Relaxed surfaces of Ba3NbScO6Br (P4/nmm)

Miller indices refer to the conventional cell with roughly a = 4.1 Å, c = 24.2 Å. A slab's termination, or an adsorbate's site, needn't be the most stable one. Unless it was free, the lattice is the bulk crystal's, which may come from another functional.

A (001) slab (6 Ba, 2 Br, 2 Nb, 12 O and 2 Sc atoms), relaxed in r2SCAN+rVV10:
24
Lattice="4.1418 0 0 0 4.1418 0 0 0 37.1483" pbc="T T F"
Br 1.035 1.035 7.847
Ba 3.106 3.106 9.254
O 3.106 1.035 10.965
O 1.035 3.106 10.965
Sc 1.035 1.035 11.245
O 1.035 1.035 13.226
Ba 3.106 3.106 13.157
Nb 1.035 1.035 15.29
O 3.106 1.035 15.262
O 1.035 3.106 15.262
Ba 3.106 3.106 17.177
O 1.035 1.035 17.325
O 3.106 3.106 19.823
Ba 1.035 1.035 19.971
O 3.106 1.035 21.886
O 1.035 3.106 21.886
Nb 3.106 3.106 21.858
O 3.106 3.106 23.923
Ba 1.035 1.035 23.991
Sc 3.106 3.106 25.904
O 3.106 1.035 26.183
O 1.035 3.106 26.183
Ba 1.035 1.035 27.895
Br 3.106 3.106 29.302

A (101) slab (18 Ba, 6 Br, 6 Nb, 36 O and 6 Sc atoms, net moment 0.6 μB), relaxed in r2SCAN+rVV10:
72
Lattice="4.1418 0 0 0 24.0923 0 0 0 29.2037" pbc="T T F"
Ba 1.035 14.746 7.375
O 3.106 16.133 7.939
Ba 1.035 18.157 8.593
O 3.106 20.115 8.921
Br 3.106 12.76 8.985
Ba 1.035 22.043 9.37
O 1.035 15.53 9.884
Sc 3.106 15.746 9.995
O 1.035 0.441 10.136
Nb 1.035 2.364 10.504
O 3.106 2.368 10.458
O 3.106 17.688 10.472
O 1.035 4.302 10.687
Br 1.035 9.191 10.92
O 1.035 19.724 10.861
Nb 3.106 19.737 10.855
Sc 1.035 6.308 11.015
O 3.106 6.431 11.096
O 3.106 21.755 11.248
Ba 1.035 13.286 11.586
Ba 3.106 0.179 12.01
O 3.106 14.949 11.956
O 1.035 2.103 12.408
Ba 1.035 17.11 12.47
Ba 3.106 4.211 12.677
O 3.106 19.27 12.833
O 1.035 6.247 13.05
Ba 3.106 8.073 13.159
Ba 1.035 21.155 13.295
Br 3.106 11.64 13.561
O 1.035 14.548 14.018
O 1.035 23.758 13.973
Sc 3.106 14.813 14.1
Nb 1.035 1.69 14.402
O 3.106 1.701 14.411
O 3.106 16.804 14.396
O 1.035 3.727 14.806
O 1.035 18.829 14.789
Nb 3.106 18.84 14.797
Sc 1.035 5.717 15.1
O 3.106 5.983 15.186
O 3.106 20.86 15.227
Br 1.035 8.892 15.642
Ba 3.106 23.468 15.901
Ba 1.035 12.457 16.043
O 3.106 14.284 16.152
O 1.035 1.259 16.367
Ba 1.035 16.318 16.522
Ba 3.106 3.421 16.726
O 3.106 18.428 16.792
O 1.035 5.58 17.247
Ba 1.035 20.349 17.188
Ba 3.106 7.243 17.615
O 1.035 22.863 17.95
O 1.035 14.1 18.106
Sc 3.106 14.222 18.186
Nb 1.035 0.794 18.342
O 3.106 0.806 18.338
Br 3.106 11.341 18.283
O 3.106 16.228 18.517
O 1.035 2.84 18.734
O 1.035 18.162 18.742
Nb 3.106 18.166 18.696
O 3.106 20.087 19.072
Sc 1.035 4.783 19.205
O 3.106 5.001 19.319
Ba 3.106 22.586 19.816
Br 1.035 7.772 20.219
O 1.035 0.402 20.281
Ba 3.106 2.374 20.605
O 1.035 4.398 21.263
Ba 3.106 5.781 21.823

A (100) slab (18 Ba, 6 Br, 6 Nb, 36 O and 6 Sc atoms), relaxed in r2SCAN+rVV10:
72
Lattice="4.1418 0 0 0 23.7336 0 0 0 26.1544" pbc="T T F"
Br 1.035 13.711 7.264
Ba 1.035 9.036 7.6
O 3.106 7.564 7.818
Sc 1.035 16.556 7.923
Ba 1.035 1.349 8.025
O 3.106 3.344 7.955
Ba 1.035 5.345 8.032
O 3.106 16.404 7.97
O 1.035 18.579 8.016
Nb 1.035 20.521 8.243
O 3.106 20.523 8.194
O 1.035 22.477 8.248
Br 3.106 10.643 9.594
Ba 3.106 14.387 9.666
O 1.035 7.691 9.839
O 3.106 1.246 9.873
O 1.035 3.332 9.935
Nb 3.106 3.316 9.926
O 3.106 5.42 9.931
Sc 3.106 7.409 9.903
O 1.035 16.185 9.923
Ba 3.106 18.266 9.986
O 1.035 20.389 10.146
Ba 3.106 22.358 10.163
O 3.106 3.359 11.938
Br 1.035 13.055 11.91
Ba 1.035 1.401 12.035
O 3.106 7.758 11.986
Ba 1.035 9.441 11.992
Sc 1.035 16.289 12.038
Ba 1.035 5.528 12.056
O 3.106 16 12.062
O 1.035 18.28 12.16
Nb 1.035 20.373 12.191
O 3.106 20.357 12.198
O 1.035 22.463 12.188
O 3.106 1.266 13.97
O 1.035 3.371 13.961
Nb 3.106 3.355 13.967
O 3.106 5.449 13.998
Sc 3.106 7.44 14.12
O 1.035 7.729 14.097
Ba 3.106 18.2 14.102
Ba 3.106 22.328 14.123
Br 3.106 10.673 14.248
Ba 3.106 14.287 14.167
O 1.035 15.971 14.172
O 1.035 20.37 14.22
Ba 1.035 1.371 15.996
O 3.106 3.34 16.012
Ba 1.035 5.463 16.172
O 3.106 7.544 16.235
O 1.035 18.309 16.227
Nb 1.035 20.413 16.233
O 3.106 20.396 16.223
O 3.106 16.038 16.319
Sc 1.035 16.32 16.255
O 1.035 22.483 16.285
Ba 1.035 9.342 16.492
Br 1.035 13.085 16.564
O 3.106 1.252 17.91
Nb 3.106 3.208 17.916
O 1.035 3.206 17.964
O 3.106 5.15 18.142
Ba 3.106 18.383 18.126
Ba 3.106 22.38 18.133
Sc 3.106 7.173 18.235
O 1.035 7.325 18.189
O 1.035 20.384 18.203
O 1.035 16.164 18.34
Ba 3.106 14.693 18.558
Br 3.106 10.018 18.894

A (113) slab (24 Ba, 8 Br, 8 Nb, 48 O and 8 Sc atoms, net moment 0.3 μB), relaxed in r2SCAN+rVV10:
96
Lattice="5.8574 0 0 2.9287 25.3077 0 0 0 26.3783" pbc="T T F"
Ba 2.929 5.899 8.034
Sc 5.857 14.069 8.065
Br 5.857 7.573 8.189
Ba 2.929 23.102 8.24
O 4.373 18.271 8.332
O 7.342 18.271 8.332
O 5.857 23.214 8.287
Ba 2.929 15.978 8.653
O 5.857 15.892 8.752
O 4.413 13.374 9.099
O 7.302 13.374 9.099
Nb 5.857 24.943 9.086
O 1.518 4.239 9.191
O 4.339 4.239 9.191
Br 2.929 10.041 9.164
Nb 5.857 17.854 9.293
Ba 5.857 2.138 9.448
O 2.929 1.508 9.618
Ba 5.857 11.032 9.686
Ba 2.929 19.409 10.128
O 4.298 24.521 10.157
O 7.417 24.521 10.157
Sc 2.929 3.435 10.316
Sc 2.929 12.858 10.479
O 5.857 19.466 10.464
O 2.929 22.108 10.727
Ba 5.857 5.446 10.842
O 4.358 17.07 10.868
O 7.357 17.07 10.868
Ba 5.857 22.05 10.899
Br 2.929 6.583 11.338
Ba 5.857 14.642 11.333
O 2.929 14.694 11.404
Nb 2.929 23.963 11.561
O 1.459 12.068 11.736
O 4.399 12.068 11.736
O 1.467 3.087 11.854
O 4.39 3.087 11.854
Br 5.857 8.754 12.081
Nb 2.929 16.579 12.155
O 5.857 0.45 12.375
Ba 2.929 0.705 12.45
Ba 2.929 9.88 12.52
Ba 5.857 18.34 12.808
O 2.929 18.461 12.884
O 4.418 23.352 12.893
O 7.296 23.352 12.893
Sc 5.857 2.396 13.083
Sc 5.857 11.719 13.266
O 4.369 16.05 13.529
O 7.346 16.05 13.529
O 5.857 20.979 13.544
Ba 2.929 21.086 13.623
Ba 2.929 4.228 13.813
Ba 2.929 13.391 13.896
O 5.857 13.641 13.99
Br 5.857 5.341 14.23
Nb 5.857 22.842 14.265
O 1.468 10.995 14.474
O 4.389 10.995 14.474
O 1.459 2.048 14.605
O 4.398 2.048 14.605
Nb 5.857 15.453 14.83
Br 2.929 7.507 14.996
O 5.857 24.735 14.956
Ba 2.929 24.778 15.048
Ba 5.857 8.677 15.483
Ba 2.929 17.398 15.517
O 4.437 22.367 15.562
O 7.278 22.367 15.562
O 5.857 17.327 15.712
Sc 2.929 1.271 15.877
Sc 2.929 10.678 16.015
O 2.929 19.981 15.974
O 4.535 14.865 16.277
O 7.179 14.865 16.277
Ba 5.857 20.014 16.323
Ba 5.857 3.105 16.658
O 2.929 12.612 16.673
Ba 5.857 11.979 16.903
O 1.518 9.872 17.144
O 4.339 9.872 17.144
Nb 2.929 21.59 17.141
Br 2.929 4.073 17.163
O 1.445 0.761 17.252
O 4.413 0.761 17.252
Nb 2.929 14.484 17.251
O 2.929 23.556 17.656
Ba 5.857 23.463 17.772
Br 5.857 6.52 18.122
O 2.929 16.213 18.064
O 4.413 21.18 18.106
O 7.302 21.18 18.106
Ba 5.857 16.324 18.187
Sc 5.857 0.085 18.303
Ba 2.929 8.222 18.301

A (102) slab (18 Ba, 6 Br, 6 Nb, 36 O and 6 Sc atoms, net moment 0.4 μB), relaxed in r2SCAN+rVV10 with the first 28 atoms held:
72
Lattice="4.1418 0 0 0 25.1377 0 0 0 27.2175" pbc="T T F"
Br 3.106 9.942 11.339
Ba 3.106 22.705 11.407
O 3.106 4.109 11.497
O 3.106 17.577 11.81
O 1.035 24.509 12.036
O 1.035 12.839 12.35
Sc 3.106 13.105 12.443
Ba 1.035 19.381 12.44
Br 1.035 7.007 12.508
Ba 3.106 1.358 12.73
O 3.106 14.974 13.095
O 1.035 21.881 13.313
O 1.035 3.427 13.452
Ba 1.035 10.541 13.741
O 1.035 16.895 13.766
Nb 3.106 16.922 13.775
Ba 3.106 5.043 14.016
Nb 1.035 23.8 13.982
O 3.106 23.826 13.992
O 3.106 12.157 14.305
O 3.106 18.84 14.445
O 1.035 0.61 14.662
Ba 1.035 14.226 15.028
Br 3.106 8.577 15.249
Sc 1.035 2.479 15.314
Ba 3.106 21.34 15.317
O 3.106 2.745 15.407
O 3.106 16.213 15.721
O 3.106 19.246 8.17
O 1.035 0.89 8.371
Br 1.035 8.634 8.406
O 1.035 14.137 8.367
Sc 3.106 14.534 8.638
Ba 1.035 20.704 8.608
Ba 3.106 2.601 8.964
O 3.106 16.317 9.408
O 1.035 4.652 9.497
O 1.035 23.207 9.614
Ba 1.035 11.836 9.712
Ba 3.106 6.384 9.817
Nb 3.106 18.295 9.789
O 1.035 18.298 9.888
Nb 1.035 25.104 9.946
O 3.106 0.056 10.162
O 3.106 13.441 10.297
O 3.106 20.138 10.693
O 1.035 1.893 10.853
Ba 1.035 15.674 11.135
Sc 1.035 3.845 11.368
O 1.035 23.138 15.872
O 1.035 11.514 16.3
Ba 1.035 18.021 16.316
Sc 3.106 11.708 16.38
Br 1.035 5.581 16.456
Ba 3.106 25.114 16.626
O 3.106 13.647 17.025
O 1.035 20.451 17.282
O 1.035 2.154 17.463
O 1.035 15.514 17.67
Nb 3.106 15.697 17.697
Ba 1.035 9.098 17.925
O 3.106 22.393 17.864
Nb 1.035 22.491 17.87
Ba 3.106 3.723 18.058
O 3.106 17.513 18.194
O 3.106 10.906 18.253
O 1.035 24.472 18.329
Ba 1.035 12.852 18.691
Sc 1.035 1.068 19.144
Ba 3.106 20.017 19.072
O 3.106 1.474 19.414
Br 3.106 6.992 19.39

A (111) slab (24 Ba, 8 Br, 8 Nb, 48 O and 8 Sc atoms, net moment 0.6 μB), relaxed in r2SCAN+rVV10 with the first 44 atoms held:
96
Lattice="5.8574 0 0 2.9287 23.9136 0 0 0 29.2893" pbc="T T F"
O 1.464 2.208 12.143
O 4.393 2.208 12.143
Sc 2.929 15.389 12.294
Ba 5.857 17.286 12.528
O 2.929 17.355 12.537
O 1.464 6.472 12.669
O 4.393 6.472 12.669
Nb 2.929 19.402 12.789
Ba 5.857 21.27 13.02
O 2.929 21.419 13.038
O 5.857 23.898 13.344
Ba 5.857 0.133 13.363
Nb 2.929 2.001 13.593
O 4.393 14.931 13.713
O 7.322 14.931 13.713
O 2.929 4.048 13.846
Ba 5.857 4.117 13.854
Sc 2.929 6.013 14.088
O 4.393 19.194 14.239
O 7.322 19.194 14.239
Ba 5.857 7.991 14.332
Br 2.929 9.338 14.499
Br 5.857 11.706 14.791
O 1.464 1.85 15.05
O 4.393 1.85 15.05
Ba 2.929 13.053 14.957
Sc 5.857 15.031 15.201
Ba 2.929 16.927 15.435
O 5.857 16.996 15.444
O 1.464 6.113 15.576
O 4.393 6.113 15.576
Nb 5.857 19.043 15.696
Ba 2.929 20.912 15.927
O 5.857 21.06 15.945
O 2.929 23.539 16.251
Ba 5.857 23.688 16.269
Nb 5.857 1.643 16.5
O 4.393 14.573 16.62
O 7.322 14.573 16.62
O 5.857 3.69 16.752
Ba 2.929 3.759 16.761
Sc 5.857 5.655 16.995
O 4.393 18.836 17.146
O 7.322 18.836 17.146
O 7.587 15.922 8.26
Br 5.808 12.866 8.572
Ba 2.874 13.914 8.892
O 4.306 2.47 9.416
Sc 6.06 15.855 9.44
Ba 2.921 17.777 9.575
O 5.806 17.815 9.742
Nb 5.846 19.84 9.924
O 4.103 6.563 10.021
Ba 2.909 21.672 10.165
O 5.826 21.739 10.257
Ba 2.816 0.519 10.415
O 0.09 0.373 10.539
Nb 5.663 2.328 10.624
O 4.292 15.331 10.609
Ba 2.878 4.386 10.812
O 7.228 15.299 10.924
O 5.931 4.327 10.98
Sc 5.619 6.294 11.175
Br 5.884 9.427 11.17
Ba 2.962 8.32 11.264
O 7.359 19.53 11.388
O 4.349 19.567 11.41
Br 2.886 12.064 11.67
Ba 5.814 13.394 11.971
Ba 2.972 7.661 17.336
Br 5.897 8.957 17.592
O 1.562 1.558 17.816
O 4.485 1.455 17.894
Br 2.883 11.52 17.991
Ba 5.785 12.771 18.075
Sc 3.121 14.8 18.08
O 2.897 16.751 18.221
O 1.551 5.753 18.359
O 2.909 20.734 18.603
O 4.481 5.732 18.673
Ba 5.788 16.756 18.684
Nb 2.89 18.72 18.808
Ba 5.82 20.486 18.95
O 5.978 23.268 19.038
Ba 8.681 23.227 19.17
O 4.56 14.444 19.303
Nb 2.724 1.223 19.395
O 3.027 3.242 19.535
Ba 5.785 3.259 19.757
Sc 2.706 5.189 19.844
O 4.36 18.598 19.885
O 7.295 18.6 19.898
Ba 5.9 7.135 20.39
O 1.343 1.079 20.569
Br 2.968 8.162 20.734
O 1.178 5.119 21.021

A (102) slab (18 Ba, 6 Br, 6 Nb, 36 O and 6 Sc atoms), relaxed in r2SCAN+rVV10 with the first 26 atoms held:
72
Lattice="4.1418 0 0 0 25.1377 0 0 0 27.3055" pbc="T T F"
O 3.106 18.942 11.585
O 1.035 0.736 11.81
O 1.035 14.204 12.124
Sc 3.106 14.47 12.217
Ba 1.035 20.746 12.214
Br 1.035 8.372 12.282
Ba 3.106 2.723 12.504
O 3.106 16.339 12.869
O 1.035 23.246 13.087
O 1.035 4.792 13.226
Ba 1.035 11.905 13.515
O 1.035 18.26 13.54
Nb 3.106 18.286 13.549
Nb 1.035 0.027 13.756
O 3.106 0.054 13.766
Ba 3.106 6.408 13.79
O 3.106 13.522 14.08
O 3.106 20.205 14.219
O 1.035 1.975 14.436
Ba 1.035 15.591 14.802
Br 3.106 9.942 15.023
Sc 1.035 3.844 15.089
Ba 3.106 22.705 15.091
O 3.106 4.109 15.181
O 3.106 17.577 15.495
O 1.035 24.509 15.721
O 1.035 2.29 8.127
O 1.035 15.476 8.102
Br 1.035 9.989 8.189
Sc 3.106 15.881 8.365
Ba 1.035 22.156 8.502
Ba 3.106 4.015 8.721
O 3.106 17.652 9.125
O 1.035 6.018 9.261
O 1.035 24.616 9.389
Ba 1.035 13.223 9.466
Ba 3.106 7.771 9.592
Nb 3.106 19.591 9.636
O 1.035 19.698 9.634
Nb 1.035 1.381 9.703
O 3.106 1.46 9.925
O 3.106 14.839 10.065
O 3.106 21.612 10.226
O 1.035 3.266 10.628
Ba 1.035 16.969 10.894
Sc 1.035 5.22 11.137
Br 3.106 11.414 11.092
O 3.106 5.462 11.232
Ba 3.106 24.143 11.177
O 1.035 12.853 16.074
Ba 1.035 19.308 16.128
Br 1.035 6.9 16.214
Sc 3.106 13.094 16.168
Ba 3.106 1.343 16.412
O 3.106 15.049 16.677
O 1.035 21.84 17.078
O 1.035 3.475 17.24
O 1.035 16.854 17.38
Nb 3.106 16.932 17.602
Ba 1.035 10.543 17.713
O 3.106 23.754 17.672
Nb 1.035 23.86 17.67
Ba 3.106 5.091 17.839
O 3.106 18.836 17.916
O 3.106 12.296 18.045
O 1.035 0.663 18.181
Ba 1.035 14.298 18.585
Ba 3.106 21.295 18.803
Sc 1.035 2.433 18.941
Br 3.106 8.327 19.117
O 3.106 2.838 19.203
O 3.106 16.024 19.178
